Relaxed structures: GaAs0.4375Sb0.5625/Al0.25Ga0.75As0.5Sb0.5 on In0.1875Al0.8125As(001)

Each layer is strained to the substrate's lattice, and an alloy is one quasirandom cell.

Bulk GaAs0.4375Sb0.5625, strained in its (001) plane (7 As, 16 Ga and 9 Sb atoms), relaxed in r2SCAN+rVV10:
32
Lattice="8.1232 0 0 0 8.1232 0 0 0 12.0962" pbc="T T T"
Ga 0.026 4.064 0.57
Ga 0.091 0.007 0.656
Ga 4.051 3.945 0.673
Ga 3.958 0.104 0.758
As 1.991 0.048 2.206
Sb 6.118 0.036 2.228
Sb 2.003 4.035 2.217
Sb 6.132 4.022 2.219
Ga 2.028 6.198 3.636
Ga 1.936 1.947 3.755
Ga 6.085 6.09 3.78
Ga 6.21 2.028 3.896
As 0.066 2.013 5.321
Sb 4.021 2.015 5.323
Sb 0.05 6.105 5.306
Sb 4.001 6.109 5.317
Ga 0.09 0.099 6.824
Ga 0.104 3.959 6.804
Ga 3.959 0 6.94
Ga 3.944 4.061 6.916
As 1.987 0.029 8.367
Sb 6.122 0.031 8.363
As 1.987 4.029 8.367
Sb 6.12 4.028 8.366
Ga 1.942 6.091 9.729
Ga 2.017 2.028 9.826
Ga 6.212 6.106 9.911
Ga 6.087 2.012 10.009
As 0.041 2.017 11.313
As 4.006 2.004 11.313
As 0.067 6.113 11.311
Sb 4.027 6.105 11.318

Bulk Al0.25Ga0.75As0.5Sb0.5, strained in its (001) plane (4 Al, 8 As, 12 Ga and 8 Sb atoms), relaxed in r2SCAN+rVV10:
32
Lattice="8.1232 0 0 0 8.1232 0 0 0 12.026" pbc="T T T"
Ga 4.067 4.064 0.544
Ga 0.007 4.199 0.64
Al 8.009 8.009 0.746
Ga 4.137 8.106 0.654
Sb 2.07 4.11 2.209
Sb 6.067 4.092 2.197
Sb 2.051 8.09 2.228
As 6.048 8.059 2.188
Al 6.089 1.893 3.626
Ga 2.021 2.045 3.77
Ga 5.999 6.184 3.761
Ga 2.16 6.097 3.884
Sb 4.097 2.014 5.307
Sb 8.075 1.991 5.324
As 4.118 6.142 5.323
Sb 8.103 6.121 5.314
Ga 4.159 4.179 6.759
Ga 7.997 4.065 6.874
Ga 4.071 8.04 6.868
Ga 0.008 8.11 6.978
Sb 2.055 4.082 8.302
As 6.038 4.097 8.321
As 2.073 8.083 8.324
As 6.064 8.099 8.322
Al 5.992 2.034 9.675
Al 2.154 1.913 9.778
Ga 6.076 6.102 9.765
Ga 2.034 6.177 9.851
As 4.107 1.99 11.229
Sb 8.102 2.016 11.236
As 4.082 6.12 11.218
As 8.09 6.142 11.202

A superlattice of the two layers (6 Al, 19 As, 42 Ga and 29 Sb atoms), relaxed in r2SCAN:
96
Lattice="8.1232 0 0 0 8.1232 0 0 0 36.1924" pbc="T T T"
Ga 4.101 4.117 0.669
Ga 8.077 4.066 0.701
Ga 0.087 8.11 0.843
Ga 3.987 8.087 0.797
Sb 2.031 4.057 2.212
As 2.04 0.009 2.277
Sb 6.095 0.003 2.338
Sb 6.089 4.05 2.332
Ga 2.027 6.171 3.702
Ga 1.993 1.96 3.761
Ga 6.084 6.088 3.902
Ga 6.181 2.025 3.952
As 0.087 2.014 5.308
Sb 4.02 2.016 5.386
Sb 0.063 6.095 5.371
Sb 3.986 6.1 5.387
Ga 0.098 0.112 6.836
Ga 0.108 3.937 6.825
Ga 3.939 4.056 6.963
Ga 3.952 8.121 6.982
As 1.98 0.032 8.384
Sb 6.129 0.032 8.376
As 1.98 4.022 8.386
Sb 6.124 4.025 8.38
Ga 1.943 6.09 9.722
Ga 2.011 2.027 9.822
Ga 6.217 6.102 9.917
Ga 6.089 2.015 10.012
As 0.049 2.021 11.297
As 3.995 2.008 11.288
As 0.079 6.11 11.296
Sb 4.02 6.101 11.312
Ga 0.046 4.064 12.642
Ga 0.097 0.008 12.709
Ga 3.943 0.116 12.82
Ga 4.019 3.933 12.75
Sb 6.12 0.045 14.241
Sb 6.129 4.009 14.231
As 1.98 0.062 14.269
Sb 1.993 4.028 14.331
Ga 6.074 6.084 15.74
Ga 2.03 6.227 15.701
Ga 1.905 1.923 15.864
Ga 6.235 2.03 15.898
Sb 4.067 1.99 17.322
Sb 4.046 6.138 17.318
Sb 8.121 6.137 17.294
As 0.008 1.997 17.42
Ga 0.025 4.024 18.793
Ga 4.029 4.061 18.836
Al 8.026 0.059 18.914
Ga 4.135 0.005 18.965
Sb 2.026 4.076 20.445
Sb 6.093 4.072 20.379
As 6.092 8.1 20.398
Sb 2.023 0 20.459
Al 6.088 1.91 21.849
Ga 6.048 6.185 21.924
Ga 2.025 2.043 22.022
Ga 2.12 6.098 22.065
Sb 4.106 2.018 23.52
Sb 8.07 1.996 23.535
As 4.123 6.143 23.452
Sb 8.101 6.123 23.522
Ga 4.163 4.201 24.924
Ga 4.076 8.022 25.03
Ga 7.996 4.068 25.064
Ga 0.006 8.113 25.165
Sb 2.063 4.088 26.464
As 6.034 4.103 26.484
As 2.08 8.081 26.482
As 6.06 8.094 26.484
Al 5.992 2.034 27.813
Al 2.157 1.914 27.924
Ga 6.075 6.102 27.911
Ga 2.037 6.179 28.002
As 4.088 6.12 29.347
As 8.086 6.14 29.328
As 4.113 1.991 29.355
Sb 8.099 2.017 29.372
Ga 4.078 4.063 30.681
Ga 8.119 4.206 30.79
Ga 4.148 8.108 30.788
Al 7.998 7.999 30.888
Sb 2.076 4.117 32.316
Sb 6.058 4.098 32.346
As 6.042 8.049 32.327
Sb 2.057 8.076 32.326
Al 6.091 1.886 33.743
Ga 2.017 2.038 33.828
Ga 5.967 6.186 33.915
Ga 2.187 6.098 33.984
Sb 4.071 1.998 35.374
Sb 8.101 1.981 35.391
Sb 0.002 6.133 35.381
As 4.088 6.138 35.491
